Relaxed structures from a DFT study of interstitial H near the interface of Si3N4 on Si(001)

They can include metastable forms and reference structures, such as a clean host or a free molecule. Learned potentials proposed many of the starting structures, and made any amorphous part.

A periodic cell (H37N144Si326, charge +1), relaxed in HSE06:
507
Lattice="11.5491 11.5491 0 -11.5491 11.5491 0 0.5542 0.4135 28.1478" pbc="T T T"
Si -4.995 8.943 0.025
Si 6.558 8.944 0.028
N -4.676 15.075 0.035
N 6.865 15.084 0.039
N -0.141 5.001 0.133
N -5.015 10.634 0.103
N 6.551 10.63 0.121
N -0.137 16.558 0.108
H 0.098 17.529 0.264
H 0.669 2.375 0.419
H 0.159 5.933 0.389
N -7.493 15.476 0.478
N 4.043 15.498 0.469
N -7.391 11.771 0.572
N 4.155 11.771 0.573
Si -1.839 12.003 0.804
Si 9.696 11.988 0.807
Si -1.652 4.552 0.997
Si -1.835 8.48 0.962
Si -1.622 16.098 0.981
Si -1.837 20.013 0.962
Si 2.488 15.018 1.145
Si -8.994 11.527 1.234
Si 2.547 11.531 1.238
Si -5.875 15.343 1.233
Si 5.641 15.355 1.218
Si 2.557 3.581 1.28
Si 2.823 19.281 1.347
Si 2.837 7.76 1.353
Si -5.901 11.405 1.412
Si 5.642 11.41 1.409
Si -6.333 7.834 1.555
Si 5.225 7.838 1.561
Si -1.604 2.362 2.236
Si -1.582 13.915 2.222
Si 2.129 17.216 2.35
Si 2.146 5.741 2.412
Si -1.783 6.398 2.378
Si -1.771 17.935 2.373
Si -5.66 5.81 2.515
Si -1.916 10.207 2.488
Si 9.633 10.196 2.485
Si -5.649 17.361 2.516
Si -9.382 9.649 2.586
Si 2.167 9.661 2.595
Si -5.547 13.454 2.586
Si 5.985 13.465 2.575
Si -9.276 13.363 2.721
Si 2.27 13.364 2.708
Si -5.825 9.676 2.934
Si 5.721 9.684 2.938
Si 0.169 6.063 3.723
Si -3.506 13.707 3.735
Si 8.017 13.708 3.74
Si 0.189 17.607 3.704
Si 0.195 2.156 3.8
Si -3.675 6.055 3.781
Si 0.099 9.89 3.776
Si 0.203 13.702 3.791
Si -3.662 17.602 3.779
Si 0.101 21.436 3.771
Si 4.002 5.785 3.921
Si 3.969 17.324 3.89
Si -3.72 9.852 3.961
Si 7.827 9.852 3.96
Si -7.391 13.48 4.071
Si 4.146 13.483 4.062
Si -7.702 9.741 4.225
Si 3.848 9.746 4.231
Si -3.621 4.083 5.125
Si 0.181 4.114 5.124
Si -3.617 15.628 5.123
Si 0.183 15.662 5.115
Si 0.17 19.477 5.145
Si 0.166 0.225 5.2
Si -3.695 7.891 5.25
Si 0.166 7.939 5.155
Si 7.858 7.89 5.247
Si -3.652 11.82 5.237
Si 0.166 11.78 5.201
Si 7.894 11.818 5.238
Si 3.959 7.718 5.337
Si -7.499 15.477 5.317
Si 4.048 15.481 5.306
Si 3.951 19.252 5.319
Si -7.541 11.67 5.505
Si 4.008 11.68 5.505
Si -1.725 4.061 6.526
Si -1.719 15.609 6.522
Si 2.064 4.035 6.573
Si -5.62 7.842 6.603
Si 5.94 7.846 6.612
Si -1.741 7.864 6.564
Si 2.023 7.851 6.621
Si -1.737 11.731 6.609
Si 9.81 11.732 6.608
Si -5.523 15.582 6.57
Si 2.064 15.585 6.567
Si 6.018 15.584 6.566
Si -1.736 19.411 6.558
Si 2.024 19.4 6.615
Si -5.533 11.738 6.693
Si 6.013 11.739 6.695
Si -9.535 11.755 6.695
Si 2.013 11.756 6.694
Si -1.738 2.153 7.925
Si -1.738 5.952 7.944
Si -1.737 13.702 7.923
Si -1.736 17.5 7.941
Si 2.039 2.156 7.994
Si -5.582 5.935 7.963
Si 2.055 5.937 7.968
Si 5.97 5.935 7.966
Si -9.481 9.77 7.979
Si -5.578 9.758 7.98
Si -1.743 9.772 7.961
Si 2.068 9.773 7.981
Si 5.974 9.761 7.985
Si 9.808 9.77 7.957
Si -5.571 13.698 7.989
Si 2.039 13.708 7.991
Si 5.977 13.701 7.987
Si 2.055 17.486 7.962
Si 0.162 5.935 9.343
Si -3.664 5.951 9.317
Si 4.01 5.96 9.291
Si -3.665 9.742 9.345
Si 7.887 9.743 9.347
Si -7.53 9.776 9.309
Si 4.019 9.777 9.311
Si -7.541 13.707 9.3
Si -3.639 13.702 9.323
Si 4.007 13.707 9.299
Si 7.908 13.703 9.323
Si -3.66 17.5 9.317
Si 0.163 17.484 9.34
Si 4.008 17.509 9.289
Si 0.136 2.153 9.354
Si 0.168 9.748 9.358
Si 0.137 13.702 9.353
Si 0.168 21.296 9.356
Si -7.533 11.736 10.598
Si -3.659 11.735 10.607
Si 0.167 11.727 10.63
Si 4.016 11.737 10.599
Si 7.891 11.736 10.608
Si 11.715 11.726 10.63
Si -3.67 4.07 10.72
Si 0.165 4.063 10.746
Si 3.998 4.074 10.685
Si -3.679 7.821 10.744
Si 4.015 7.849 10.704
Si 7.872 7.821 10.744
Si -3.669 15.618 10.72
Si 0.166 15.612 10.745
Si 3.998 15.623 10.684
Si 4.014 19.397 10.702
Si 0.177 7.82 10.752
Si 0.177 19.368 10.75
Si -5.6 11.773 11.924
Si 5.949 11.773 11.925
Si -1.751 11.673 11.969
Si 9.798 11.674 11.969
Si -9.446 11.755 11.958
Si 2.103 11.755 11.959
Si -5.635 15.636 12.046
Si 5.913 15.636 12.046
Si -1.753 4.074 12.093
Si 2.11 4.081 12.098
Si -5.632 7.83 12.103
Si -1.754 7.786 12.111
Si 2.119 7.832 12.124
Si 5.918 7.83 12.103
Si -1.752 15.623 12.093
Si 2.109 15.63 12.097
Si -1.753 19.335 12.11
Si 2.118 19.38 12.123
Si -5.571 9.871 13.278
Si 2.074 9.857 13.332
Si 5.977 9.871 13.279
Si -1.742 13.61 13.267
Si 9.807 13.611 13.267
Si -5.666 13.676 13.314
Si 5.882 13.677 13.314
Si 2.074 21.406 13.33
Si 2.146 2.104 13.352
Si -1.753 9.76 13.357
Si 9.794 9.76 13.356
Si 2.146 13.653 13.353
Si -1.749 5.92 13.595
Si 2.138 5.932 13.603
Si 5.881 5.914 13.563
Si -1.748 17.468 13.595
Si 2.138 17.48 13.602
Si 5.881 17.463 13.563
Si -3.694 13.571 14.528
Si 7.854 13.572 14.527
Si 0.179 2.025 14.592
Si -7.503 10.02 14.569
Si 4.046 10.02 14.571
Si 0.179 13.572 14.592
Si -3.686 9.74 14.679
Si 7.862 9.74 14.68
Si 0.158 9.778 14.714
Si 0.158 21.327 14.712
Si -7.524 13.741 14.789
Si 4.025 13.741 14.79
Si -3.738 5.846 14.922
Si -3.737 17.395 14.922
Si 0.211 5.924 14.986
Si 0.211 17.472 14.985
Si 4.024 5.924 15.113
Si 4.024 17.472 15.113
Si -3.699 11.723 15.922
Si 7.848 11.724 15.922
Si -7.434 8.218 15.969
Si 4.114 8.218 15.973
Si 0.095 11.726 16.018
Si 11.643 11.726 16.015
Si 0.171 3.79 16.096
Si -3.777 7.869 16.148
Si 7.771 7.869 16.148
Si -7.536 11.827 16.123
Si 4.013 11.828 16.125
Si -3.684 15.289 16.078
Si 0.171 15.338 16.096
Si 7.865 15.289 16.079
Si 0.288 7.979 16.245
Si 0.287 19.527 16.242
Si -7.553 15.354 16.569
Si 3.996 15.354 16.57
H -1.93 9.808 17.126
H 9.617 9.808 17.122
Si -1.75 3.149 17.279
Si -1.806 8.317 17.305
Si -1.862 12.229 17.278
Si 9.687 12.229 17.276
Si -1.751 14.698 17.279
Si -1.807 19.866 17.302
Si 2.353 8.68 17.396
Si -5.52 11.702 17.383
Si 6.028 11.703 17.384
Si -9.557 11.786 17.392
Si 1.992 11.786 17.396
Si 2.353 20.227 17.39
Si -5.646 8.53 17.459
Si 5.902 8.531 17.461
Si -5.38 14.764 17.643
Si 6.169 14.763 17.645
Si 1.814 3.307 17.728
Si 1.813 14.856 17.728
N -5.466 10.132 18.167
N 6.083 10.133 18.168
N -9.439 10.244 18.248
N 2.113 10.246 18.255
N 1.63 1.64 18.471
N 2.771 7.436 18.55
N -5.269 13.101 18.452
N 6.279 13.1 18.455
N 1.631 13.189 18.474
N 2.771 18.981 18.541
N -5.9 7.377 18.734
N 5.648 7.381 18.741
H -5.172 6.673 18.802
H 6.379 6.681 18.813
N -1.737 3.988 18.87
N 1.342 4.52 18.94
H 0.039 7.194 18.889
H -4.726 10.095 18.876
H 6.823 10.096 18.876
N -1.739 15.539 18.869
N -4.896 15.88 18.942
N 6.655 15.88 18.942
N 1.341 16.07 18.937
H 0.038 18.739 18.88
N 4.022 5.099 19.436
Si 4.177 6.833 19.409
N -0.405 9.883 19.433
Si -1.606 11.149 19.391
Si 9.94 11.148 19.388
N 4.022 16.645 19.431
Si 4.176 18.379 19.403
N -0.409 21.431 19.43
Si 1.358 7.336 19.539
Si 1.358 18.879 19.529
Si -1.713 8.711 19.614
Si -1.718 20.26 19.61
Si -3.317 4.063 19.666
Si -3.317 15.612 19.666
Si -0.212 4.239 19.753
Si 1.254 10.149 19.788
Si -0.213 15.79 19.753
Si 1.251 21.693 19.779
Si 0.792 1.362 20.035
Si 0.794 12.914 20.04
N -2.779 10.072 20.121
N 8.766 10.072 20.117
N -0.863 12.413 20.214
N 10.684 12.411 20.212
Si -5.127 13.243 20.208
Si 6.419 13.243 20.213
Si -6.173 15.85 20.186
Si 5.376 15.851 20.186
Si 2.474 4.896 20.258
Si 2.475 16.442 20.257
H -1.483 13.192 20.404
H 10.064 13.191 20.397
N 1.637 20.277 20.542
N 1.638 8.732 20.553
N -3.72 14.173 20.612
N 7.83 14.171 20.612
N 0.515 2.918 20.654
N -6.439 14.254 20.698
N 5.111 14.257 20.703
N 0.513 14.471 20.653
N 1.745 6.332 20.817
N -9.945 11.531 20.793
N 1.606 11.535 20.801
N 1.744 17.878 20.809
H -7.54 10.229 20.879
H 4.005 10.24 20.885
N -2.234 7.761 20.99
H -5.398 8.672 21.034
H 6.142 8.682 21.028
N -2.242 19.31 20.985
N -3.147 5.047 21.081
N -3.151 16.597 21.08
N 4.156 7.166 21.187
N 4.156 18.716 21.178
N -0.593 5.057 21.265
N -0.595 16.609 21.263
Si 2.579 7.72 21.531
N -5.548 12.115 21.498
N 5.999 12.119 21.506
Si 2.579 19.265 21.521
H -5.025 5.792 21.596
Si -3.179 9.217 21.596
Si 8.361 9.216 21.591
H -5.023 17.331 21.604
Si -1.945 6.147 21.681
N -4.906 9.229 21.729
N 6.636 9.233 21.727
N -5.765 16.648 21.665
N 5.787 16.653 21.66
Si -1.948 17.697 21.678
N 3.093 4.374 21.809
N 3.097 15.924 21.807
N -7.545 10.398 21.884
N 4 10.402 21.892
Si -0.297 3.481 22.034
Si -0.293 15.033 22.037
Si -3.238 15.139 21.987
Si 8.311 15.137 21.986
Si -6.657 13.337 22.145
Si 4.286 5.697 22.204
Si -8.888 11.469 22.212
Si 2.662 11.478 22.225
Si 4.892 13.345 22.156
Si 4.288 17.249 22.203
Si -5.833 10.577 22.282
Si 5.712 10.581 22.288
N -1.758 2.765 22.373
N -8.372 13.119 22.354
N 3.179 13.126 22.361
N -1.758 14.32 22.372
H 0.059 8.711 22.465
H 0.049 20.273 22.456
Si 2.51 3.1 22.818
H -0.519 11.575 22.806
H 11.006 11.565 22.79
Si 2.51 14.658 22.829
N -0.239 19.503 23.045
N -0.23 7.944 23.058
N 2.419 8.072 23.121
N 2.414 19.62 23.109
N 0.828 3.057 23.214
N -2.565 9.538 23.228
N 8.97 9.535 23.226
N 0.828 14.596 23.213
N -2.262 6.414 23.416
N -2.268 17.966 23.412
N -3.543 15.355 23.7
N 8.009 15.351 23.699
Si -1.724 8.08 23.825
N -9.456 10.833 23.785
N 2.098 10.842 23.8
N -0.652 11.531 23.814
N 10.881 11.521 23.799
N -6.1 13.568 23.807
N 5.444 13.577 23.817
Si -1.73 19.629 23.817
N 4.221 5.928 23.919
Si 1.118 7.426 23.948
N -3.314 12.49 23.859
N 8.225 12.488 23.863
Si -2.43 13.961 23.896
Si 9.112 13.953 23.892
N 4.224 17.49 23.911
Si 1.109 18.971 23.929
N -5.483 10.817 23.996
N 6.063 10.817 24.001
N 1.379 5.785 24.137
N 1.368 17.333 24.103
H 4.434 7.934 24.238
Si -2.31 11.077 24.177
Si 9.22 11.07 24.175
H 4.43 19.471 24.249
Si 2.669 9.256 24.31
Si 2.668 20.795 24.301
N 3.09 3.5 24.366
Si -4.947 12.422 24.435
Si 6.589 12.426 24.444
N 3.084 15.071 24.372
Si -3.155 5.319 24.471
H 0.603 5.264 24.522
H 0.611 16.819 24.541
Si -3.151 16.871 24.474
Si 2.846 5.166 24.744
N -7.25 8.828 24.688
N 4.3 8.828 24.698
Si 2.837 16.745 24.745
Si 0.788 23.066 24.742
Si 0.44 2.741 24.827
Si 0.805 11.546 24.771
Si 0.448 14.298 24.836
N -4.503 6.285 24.89
N -4.505 17.838 24.895
Si 5.499 5.631 25.015
Si -7.062 14.333 25.05
Si 5.494 17.182 25.015
N -1.26 2.505 25.061
N -1.26 14.071 25.064
Si 4.467 14.336 25.067
N 1.41 8.441 25.329
Si -5.987 9.77 25.277
Si 5.562 9.771 25.285
N 1.403 19.989 25.313
N 1.303 1.467 25.497
N -1.448 8.4 25.55
N 1.3 13.037 25.533
N -1.452 19.946 25.543
N -6.299 15.673 25.784
N 5.233 15.684 25.789
N 0.393 4.062 25.922
N -2.74 10.833 25.852
N 8.805 10.827 25.853
N 0.404 15.633 25.906
N -2.434 4.873 26.01
N -2.429 16.438 26.01
N 0.344 10.722 26.145
N 0.34 22.265 26.134
N 6.579 12.549 26.188
N -4.962 12.56 26.18
Si -1.237 15.275 26.247
Si 0.108 20.586 26.243
Si -1.257 3.7 26.251
N -4.567 8.836 26.279
N 6.981 8.829 26.285
Si 0.113 9.047 26.256
Si -2.728 9.223 26.349
Si 8.819 9.216 26.349
N -7.6 13.288 26.324
N 3.93 13.271 26.313
Si -4.779 7.069 26.438
Si 6.768 7.064 26.447
N 2.835 5.236 26.511
N -6.799 10.585 26.507
N 4.76 10.571 26.529
N 2.818 16.883 26.488
N 5.189 6.498 26.568
N 5.196 18.062 26.562
Si -9.21 13.166 26.859
Si 2.313 13.265 26.94
H -7.495 10.034 26.99
H 4.03 10.039 26.977
Si -3.542 11.932 27.028
Si 7.999 11.927 27.03
Si -6.479 12.171 27.008
Si 5.041 12.176 27.001
Si 4.476 5.03 27.074
Si 4.443 16.607 27.068
Si 1.394 4.605 27.152
Si 1.426 16.117 27.162
H -1.304 3.229 27.637
H -1.301 14.796 27.63
Si -2.971 5.083 27.673
N -3.754 6.585 27.685
Si -2.958 16.631 27.677
N -3.767 18.124 27.699
Si 0.447 11.082 27.822
Si 0.429 22.61 27.815
N -2.522 12.865 27.913
N 9.035 12.863 27.9
N 2.074 14.729 27.94
N 1.996 3.144 27.992
N 0.048 9.259 28.022
N -9.521 11.886 27.989
N 2.034 11.887 28
N 0.043 20.802 28.012
H -3.161 7.317 28.063
H 2.99 8.311 28.073
N -2.711 9.002 28.059
N 8.839 8.99 28.058
H -3.778 14.522 28.129
H 7.749 14.529 28.124
H -3.174 18.858 28.073
H 2.998 19.883 28.065
